Relaxed structures from a DFT study of Mo(HBr)NBr adsorbed on Mo/N-terminated β-Mo2N(001)

They can include metastable forms and reference structures, such as a clean host or a free molecule. Learned potentials proposed many of the starting structures, and made any amorphous part.

A slab (Br2HMo73N37), relaxed in rev-vdW-DF2 with the first 72 atoms held:
113
Lattice="12.0037 0 0 -3.0009 9.0027 0 0 0 27.5" pbc="T T F"
Mo 1.511 1.5 6
Mo 7.512 1.5 6
Mo -1.49 4.501 6
Mo 4.511 4.501 6
Mo 1.51 7.502 6
Mo 7.512 7.502 6
N 0.01 0 6.094
N 6.012 0 6.094
N 3.011 3.001 6.094
N 9.013 3.001 6.094
N 0.01 6.002 6.094
N 6.012 6.002 6.094
Mo 4.511 1.5 6.189
Mo 10.513 1.5 6.189
Mo 1.511 4.501 6.189
Mo 7.512 4.501 6.189
Mo -1.49 7.502 6.189
Mo 4.511 7.502 6.189
Mo 3.011 0 7.997
Mo 9.013 0 7.997
Mo 0.01 3.001 7.997
Mo 6.012 3.001 7.997
Mo 3.011 6.002 7.997
Mo 9.013 6.002 7.997
N 1.511 1.5 8.091
N 7.512 1.5 8.091
N -1.49 4.501 8.091
N 4.511 4.501 8.091
N 1.51 7.502 8.091
N 7.512 7.502 8.091
Mo 0.01 0 8.185
Mo 6.012 0 8.185
Mo 3.011 3.001 8.185
Mo 9.013 3.001 8.185
Mo 0.01 6.002 8.185
Mo 6.012 6.002 8.185
Mo 4.511 1.5 9.993
Mo 10.513 1.5 9.993
Mo 1.511 4.501 9.993
Mo 7.512 4.501 9.993
Mo -1.49 7.502 9.993
Mo 4.511 7.502 9.993
N 3.011 0 10.088
N 9.013 0 10.088
N 0.01 3.001 10.088
N 6.012 3.001 10.088
N 3.011 6.002 10.088
N 9.013 6.002 10.088
Mo 1.511 1.5 10.182
Mo 7.512 1.5 10.182
Mo -1.49 4.501 10.182
Mo 4.511 4.501 10.182
Mo 1.51 7.502 10.182
Mo 7.512 7.502 10.182
Mo 0.01 0 11.99
Mo 6.012 0 11.99
Mo 3.011 3.001 11.99
Mo 9.013 3.001 11.99
Mo 0.01 6.002 11.99
Mo 6.012 6.002 11.99
N 4.511 1.5 12.084
N 10.513 1.5 12.084
N 1.511 4.501 12.084
N 7.512 4.501 12.084
N -1.49 7.502 12.084
N 4.511 7.502 12.084
Mo 3.011 0 12.178
Mo 9.013 0 12.178
Mo 0.01 3.001 12.178
Mo 6.012 3.001 12.178
Mo 3.011 6.002 12.178
Mo 9.013 6.002 12.178
N 3.038 2.98 14.04
N 9.005 3.014 14.045
N 0.027 6.001 14.04
N 0.005 0.011 14.071
Mo 1.521 1.481 14.102
Mo -1.487 4.52 14.103
N 6.01 6.002 14.062
N 3.016 8.994 14.071
Mo 7.496 1.52 14.159
Mo 7.451 4.439 14.227
Mo 1.532 4.458 14.235
Mo 4.51 4.498 14.165
Mo -1.453 7.525 14.223
Mo 1.47 7.518 14.181
Mo 7.504 7.554 14.153
Mo 4.551 1.516 14.257
Mo 10.524 1.51 14.258
Mo 4.52 7.498 14.269
Mo 8.989 0.008 15.989
Mo 9.007 2.946 16.037
Mo 0.002 3.035 15.962
Mo 3.071 3.025 16.032
Mo 6.008 3.002 15.988
Mo 3.043 6.009 15.978
Mo 8.987 6.013 16.023
Mo 6.038 0.003 16.066
Mo 0.153 5.97 16.1
Mo 6.031 5.983 16.056
Mo -2.914 8.875 16.139
Mo -0.122 8.949 16.114
N 1.496 1.629 16.17
N 10.48 4.471 16.21
N 1.584 7.535 16.312
N 7.41 7.547 16.306
N 7.487 1.519 16.356
N 4.537 4.511 16.357
N -1.529 8.593 17.682
Mo -1.592 6.803 17.866
Br 0.471 5.336 18.675
Br 8.863 5.682 19.678
H 9.576 5.592 20.976

A slab (Br2HMo73N37), relaxed in rev-vdW-DF2 with the first 72 atoms held:
113
Lattice="12.0037 0 0 -3.0009 9.0027 0 0 0 27.5" pbc="T T F"
Mo 1.511 1.5 6
Mo 7.512 1.5 6
Mo -1.49 4.501 6
Mo 4.511 4.501 6
Mo 1.51 7.502 6
Mo 7.512 7.502 6
N 0.01 0 6.094
N 6.012 0 6.094
N 3.011 3.001 6.094
N 9.013 3.001 6.094
N 0.01 6.002 6.094
N 6.012 6.002 6.094
Mo 4.511 1.5 6.189
Mo 10.513 1.5 6.189
Mo 1.511 4.501 6.189
Mo 7.512 4.501 6.189
Mo -1.49 7.502 6.189
Mo 4.511 7.502 6.189
Mo 3.011 0 7.997
Mo 9.013 0 7.997
Mo 0.01 3.001 7.997
Mo 6.012 3.001 7.997
Mo 3.011 6.002 7.997
Mo 9.013 6.002 7.997
N 1.511 1.5 8.091
N 7.512 1.5 8.091
N -1.49 4.501 8.091
N 4.511 4.501 8.091
N 1.51 7.502 8.091
N 7.512 7.502 8.091
Mo 0.01 0 8.185
Mo 6.012 0 8.185
Mo 3.011 3.001 8.185
Mo 9.013 3.001 8.185
Mo 0.01 6.002 8.185
Mo 6.012 6.002 8.185
Mo 4.511 1.5 9.993
Mo 10.513 1.5 9.993
Mo 1.511 4.501 9.993
Mo 7.512 4.501 9.993
Mo -1.49 7.502 9.993
Mo 4.511 7.502 9.993
N 3.011 0 10.088
N 9.013 0 10.088
N 0.01 3.001 10.088
N 6.012 3.001 10.088
N 3.011 6.002 10.088
N 9.013 6.002 10.088
Mo 1.511 1.5 10.182
Mo 7.512 1.5 10.182
Mo -1.49 4.501 10.182
Mo 4.511 4.501 10.182
Mo 1.51 7.502 10.182
Mo 7.512 7.502 10.182
Mo 0.01 0 11.99
Mo 6.012 0 11.99
Mo 3.011 3.001 11.99
Mo 9.013 3.001 11.99
Mo 0.01 6.002 11.99
Mo 6.012 6.002 11.99
N 4.511 1.5 12.084
N 10.513 1.5 12.084
N 1.511 4.501 12.084
N 7.512 4.501 12.084
N -1.49 7.502 12.084
N 4.511 7.502 12.084
Mo 3.011 0 12.178
Mo 9.013 0 12.178
Mo 0.01 3.001 12.178
Mo 6.012 3.001 12.178
Mo 3.011 6.002 12.178
Mo 9.013 6.002 12.178
N 9.014 3.007 14.049
N 0.011 6.016 14.04
N 6.012 6.006 14.048
N 11.995 0.019 14.058
N 3.022 2.992 14.071
Mo -1.49 4.526 14.102
Mo 4.499 4.512 14.088
N 3.019 8.992 14.068
Mo 10.441 1.447 14.23
Mo 1.544 1.51 14.159
Mo 7.536 1.478 14.161
Mo 1.539 4.537 14.223
Mo -1.526 7.534 14.235
Mo 1.536 7.452 14.174
Mo 7.506 7.492 14.168
Mo 4.491 1.481 14.261
Mo 7.526 4.516 14.26
Mo 4.533 7.524 14.258
Mo 3.021 0.016 15.986
Mo 11.981 0.017 16.046
Mo 0.012 3.005 16.042
Mo 6.045 2.974 15.955
Mo 8.951 2.984 16.044
Mo 6.054 6.048 16.046
Mo 9.015 6.001 15.979
Mo 6.013 8.998 15.987
Mo 5.998 0.033 16.06
Mo 2.887 3.078 16.14
N 4.658 4.464 16.149
Mo 2.969 5.863 16.103
Mo -0.007 6.127 16.1
N 10.443 4.499 16.202
N 1.527 1.412 16.313
N 1.565 7.546 16.313
N 7.527 1.462 16.361
N 7.523 7.529 16.36
N 2.626 4.461 17.676
Mo 0.839 4.394 17.895
Br -0.614 6.458 18.684
Br -0.278 2.85 19.712
H -0.351 3.542 21.024

A slab (Br2HMo73N37), relaxed in rev-vdW-DF2 with the first 72 atoms held:
113
Lattice="12.0037 0 0 -3.0009 9.0027 0 0 0 27.5" pbc="T T F"
Mo 1.511 1.5 6
Mo 7.512 1.5 6
Mo -1.49 4.501 6
Mo 4.511 4.501 6
Mo 1.51 7.502 6
Mo 7.512 7.502 6
N 0.01 0 6.094
N 6.012 0 6.094
N 3.011 3.001 6.094
N 9.013 3.001 6.094
N 0.01 6.002 6.094
N 6.012 6.002 6.094
Mo 4.511 1.5 6.189
Mo 10.513 1.5 6.189
Mo 1.511 4.501 6.189
Mo 7.512 4.501 6.189
Mo -1.49 7.502 6.189
Mo 4.511 7.502 6.189
Mo 3.011 0 7.997
Mo 9.013 0 7.997
Mo 0.01 3.001 7.997
Mo 6.012 3.001 7.997
Mo 3.011 6.002 7.997
Mo 9.013 6.002 7.997
N 1.511 1.5 8.091
N 7.512 1.5 8.091
N -1.49 4.501 8.091
N 4.511 4.501 8.091
N 1.51 7.502 8.091
N 7.512 7.502 8.091
Mo 0.01 0 8.185
Mo 6.012 0 8.185
Mo 3.011 3.001 8.185
Mo 9.013 3.001 8.185
Mo 0.01 6.002 8.185
Mo 6.012 6.002 8.185
Mo 4.511 1.5 9.993
Mo 10.513 1.5 9.993
Mo 1.511 4.501 9.993
Mo 7.512 4.501 9.993
Mo -1.49 7.502 9.993
Mo 4.511 7.502 9.993
N 3.011 0 10.088
N 9.013 0 10.088
N 0.01 3.001 10.088
N 6.012 3.001 10.088
N 3.011 6.002 10.088
N 9.013 6.002 10.088
Mo 1.511 1.5 10.182
Mo 7.512 1.5 10.182
Mo -1.49 4.501 10.182
Mo 4.511 4.501 10.182
Mo 1.51 7.502 10.182
Mo 7.512 7.502 10.182
Mo 0.01 0 11.99
Mo 6.012 0 11.99
Mo 3.011 3.001 11.99
Mo 9.013 3.001 11.99
Mo 0.01 6.002 11.99
Mo 6.012 6.002 11.99
N 4.511 1.5 12.084
N 10.513 1.5 12.084
N 1.511 4.501 12.084
N 7.512 4.501 12.084
N -1.49 7.502 12.084
N 4.511 7.502 12.084
Mo 3.011 0 12.178
Mo 9.013 0 12.178
Mo 0.01 3.001 12.178
Mo 6.012 3.001 12.178
Mo 3.011 6.002 12.178
Mo 9.013 6.002 12.178
N 0.015 0.001 14.045
N 9.008 2.989 14.028
N 3.011 8.985 14.032
Mo 1.517 1.492 14.09
Mo 7.513 1.493 14.127
N 3.007 3.005 14.079
Mo 4.472 4.499 14.142
N -0.001 6.006 14.059
N 6.039 5.989 14.059
Mo 4.505 1.469 14.231
Mo 7.594 4.546 14.245
Mo 10.479 4.507 14.151
Mo 1.487 7.547 14.163
Mo 4.54 7.481 14.24
Mo 7.526 7.506 14.168
Mo 10.513 1.51 14.268
Mo 1.516 4.503 14.256
Mo -1.526 7.468 14.252
Mo 0.01 3.039 15.955
Mo 6.023 3.007 16.001
Mo 0.049 6.005 16.047
Mo 3.017 5.983 15.992
Mo 6.012 5.997 16.046
Mo 9.019 6.024 15.987
Mo 5.991 8.987 15.972
Mo 8.971 8.954 16.038
Mo 3.056 0.142 16.123
Mo 3.149 2.934 16.149
Mo 9.085 3.001 16.098
Mo 2.975 8.894 16.1
N 1.374 1.528 16.157
N 7.572 1.484 16.234
N -1.485 4.561 16.302
N 4.508 4.572 16.318
N 1.489 7.448 16.347
N 7.492 7.476 16.358
N 3.405 1.527 17.657
Mo 5.22 1.567 17.833
Br 9.414 2.868 18.791
H 8.007 2.394 19.33
Br 6.365 1.785 20.074

A slab (Br2HMo73N37), relaxed in rev-vdW-DF2 with the first 72 atoms held:
113
Lattice="12.0037 0 0 -3.0009 9.0027 0 0 0 27.5" pbc="T T F"
Mo 1.511 1.5 6
Mo 7.512 1.5 6
Mo -1.49 4.501 6
Mo 4.511 4.501 6
Mo 1.51 7.502 6
Mo 7.512 7.502 6
N 0.01 0 6.094
N 6.012 0 6.094
N 3.011 3.001 6.094
N 9.013 3.001 6.094
N 0.01 6.002 6.094
N 6.012 6.002 6.094
Mo 4.511 1.5 6.189
Mo 10.513 1.5 6.189
Mo 1.511 4.501 6.189
Mo 7.512 4.501 6.189
Mo -1.49 7.502 6.189
Mo 4.511 7.502 6.189
Mo 3.011 0 7.997
Mo 9.013 0 7.997
Mo 0.01 3.001 7.997
Mo 6.012 3.001 7.997
Mo 3.011 6.002 7.997
Mo 9.013 6.002 7.997
N 1.511 1.5 8.091
N 7.512 1.5 8.091
N -1.49 4.501 8.091
N 4.511 4.501 8.091
N 1.51 7.502 8.091
N 7.512 7.502 8.091
Mo 0.01 0 8.185
Mo 6.012 0 8.185
Mo 3.011 3.001 8.185
Mo 9.013 3.001 8.185
Mo 0.01 6.002 8.185
Mo 6.012 6.002 8.185
Mo 4.511 1.5 9.993
Mo 10.513 1.5 9.993
Mo 1.511 4.501 9.993
Mo 7.512 4.501 9.993
Mo -1.49 7.502 9.993
Mo 4.511 7.502 9.993
N 3.011 0 10.088
N 9.013 0 10.088
N 0.01 3.001 10.088
N 6.012 3.001 10.088
N 3.011 6.002 10.088
N 9.013 6.002 10.088
Mo 1.511 1.5 10.182
Mo 7.512 1.5 10.182
Mo -1.49 4.501 10.182
Mo 4.511 4.501 10.182
Mo 1.51 7.502 10.182
Mo 7.512 7.502 10.182
Mo 0.01 0 11.99
Mo 6.012 0 11.99
Mo 3.011 3.001 11.99
Mo 9.013 3.001 11.99
Mo 0.01 6.002 11.99
Mo 6.012 6.002 11.99
N 4.511 1.5 12.084
N 10.513 1.5 12.084
N 1.511 4.501 12.084
N 7.512 4.501 12.084
N -1.49 7.502 12.084
N 4.511 7.502 12.084
Mo 3.011 0 12.178
Mo 9.013 0 12.178
Mo 0.01 3.001 12.178
Mo 6.012 3.001 12.178
Mo 3.011 6.002 12.178
Mo 9.013 6.002 12.178
N 0.013 0.001 14.024
N 3.029 2.985 14.041
N 0.025 5.995 14.047
Mo 1.53 7.476 14.044
N 3.016 9.001 14.05
Mo 1.483 1.514 14.06
N 9.01 3.008 14.068
N 6.011 6 14.067
Mo 7.499 1.507 14.173
Mo 4.584 1.557 14.234
Mo -1.484 4.536 14.169
Mo 4.524 4.486 14.169
Mo -1.533 7.474 14.242
Mo 7.535 7.516 14.171
Mo 10.539 1.502 14.266
Mo 1.517 4.479 14.261
Mo 7.5 4.485 14.268
Mo 4.502 7.487 14.269
Mo 6.064 0.027 16.05
Mo 0.021 2.987 15.96
Mo 3.046 3.023 16.035
Mo 6.021 2.996 15.987
Mo 3.006 6.002 15.971
Mo 9.035 6.02 16.019
Mo 6.001 8.998 15.97
Mo 9.028 2.963 16.055
Mo -0.078 5.991 16.116
Mo 5.993 5.998 16.059
N 1.578 7.497 16.142
Mo -0.053 8.927 16.109
N 1.509 1.563 16.175
Mo -2.962 8.908 16.169
N 10.472 4.464 16.305
N 7.466 7.489 16.303
N 7.528 1.514 16.368
N 4.536 4.491 16.354
Mo -0.925 7.941 18.091
N -2.65 8.692 18.164
Br 0.47 5.772 18.651
H 8.691 8.632 18.947
Br 3.373 0.083 19.872

A slab (Br2HMo73N37), relaxed in rev-vdW-DF2 with the first 72 atoms held:
113
Lattice="12.0037 0 0 -3.0009 9.0027 0 0 0 27.5" pbc="T T F"
Mo 1.511 1.5 6
Mo 7.512 1.5 6
Mo -1.49 4.501 6
Mo 4.511 4.501 6
Mo 1.51 7.502 6
Mo 7.512 7.502 6
N 0.01 0 6.094
N 6.012 0 6.094
N 3.011 3.001 6.094
N 9.013 3.001 6.094
N 0.01 6.002 6.094
N 6.012 6.002 6.094
Mo 4.511 1.5 6.189
Mo 10.513 1.5 6.189
Mo 1.511 4.501 6.189
Mo 7.512 4.501 6.189
Mo -1.49 7.502 6.189
Mo 4.511 7.502 6.189
Mo 3.011 0 7.997
Mo 9.013 0 7.997
Mo 0.01 3.001 7.997
Mo 6.012 3.001 7.997
Mo 3.011 6.002 7.997
Mo 9.013 6.002 7.997
N 1.511 1.5 8.091
N 7.512 1.5 8.091
N -1.49 4.501 8.091
N 4.511 4.501 8.091
N 1.51 7.502 8.091
N 7.512 7.502 8.091
Mo 0.01 0 8.185
Mo 6.012 0 8.185
Mo 3.011 3.001 8.185
Mo 9.013 3.001 8.185
Mo 0.01 6.002 8.185
Mo 6.012 6.002 8.185
Mo 4.511 1.5 9.993
Mo 10.513 1.5 9.993
Mo 1.511 4.501 9.993
Mo 7.512 4.501 9.993
Mo -1.49 7.502 9.993
Mo 4.511 7.502 9.993
N 3.011 0 10.088
N 9.013 0 10.088
N 0.01 3.001 10.088
N 6.012 3.001 10.088
N 3.011 6.002 10.088
N 9.013 6.002 10.088
Mo 1.511 1.5 10.182
Mo 7.512 1.5 10.182
Mo -1.49 4.501 10.182
Mo 4.511 4.501 10.182
Mo 1.51 7.502 10.182
Mo 7.512 7.502 10.182
Mo 0.01 0 11.99
Mo 6.012 0 11.99
Mo 3.011 3.001 11.99
Mo 9.013 3.001 11.99
Mo 0.01 6.002 11.99
Mo 6.012 6.002 11.99
N 4.511 1.5 12.084
N 10.513 1.5 12.084
N 1.511 4.501 12.084
N 7.512 4.501 12.084
N -1.49 7.502 12.084
N 4.511 7.502 12.084
Mo 3.011 0 12.178
Mo 9.013 0 12.178
Mo 0.01 3.001 12.178
Mo 6.012 3.001 12.178
Mo 3.011 6.002 12.178
Mo 9.013 6.002 12.178
N 3.024 2.991 14.044
N 6.015 5.998 14.049
N 3.026 8.984 14.047
N -0.003 0.021 14.052
N 9.015 3.004 14.055
Mo 4.516 4.468 14.119
N -0.003 6.013 14.056
Mo 1.482 7.503 14.129
Mo 1.526 1.52 14.155
Mo 7.528 1.488 14.155
Mo -1.484 4.523 14.154
Mo 1.502 4.487 14.242
Mo 7.501 7.511 14.154
Mo 4.511 1.482 14.252
Mo 10.473 1.471 14.261
Mo 7.509 4.495 14.259
Mo -1.491 7.525 14.256
Mo 4.567 7.546 14.25
Mo 3.005 -0.001 15.981
Mo 6 0.036 16.035
Mo 6.012 2.99 15.975
Mo 8.97 3 16.048
Mo 6.05 6 16.042
Mo 9.007 6.002 15.978
Mo 6.003 8.992 15.978
Mo 9.015 8.96 16.042
Mo -0.021 2.988 16.052
Mo 2.91 3.097 16.127
Mo 0.1 5.915 16.109
Mo 3.007 6 16.101
N 4.581 4.463 16.243
N 1.507 1.455 16.271
N 7.521 1.481 16.348
N 10.455 4.526 16.266
N 7.502 7.51 16.349
N 1.49 7.559 16.262
Mo 1.618 4.499 17.92
N 2.829 5.814 18.053
Br -0.261 2.814 18.704
Br 2.648 4.155 20.585
H 1.94 3.076 21.231
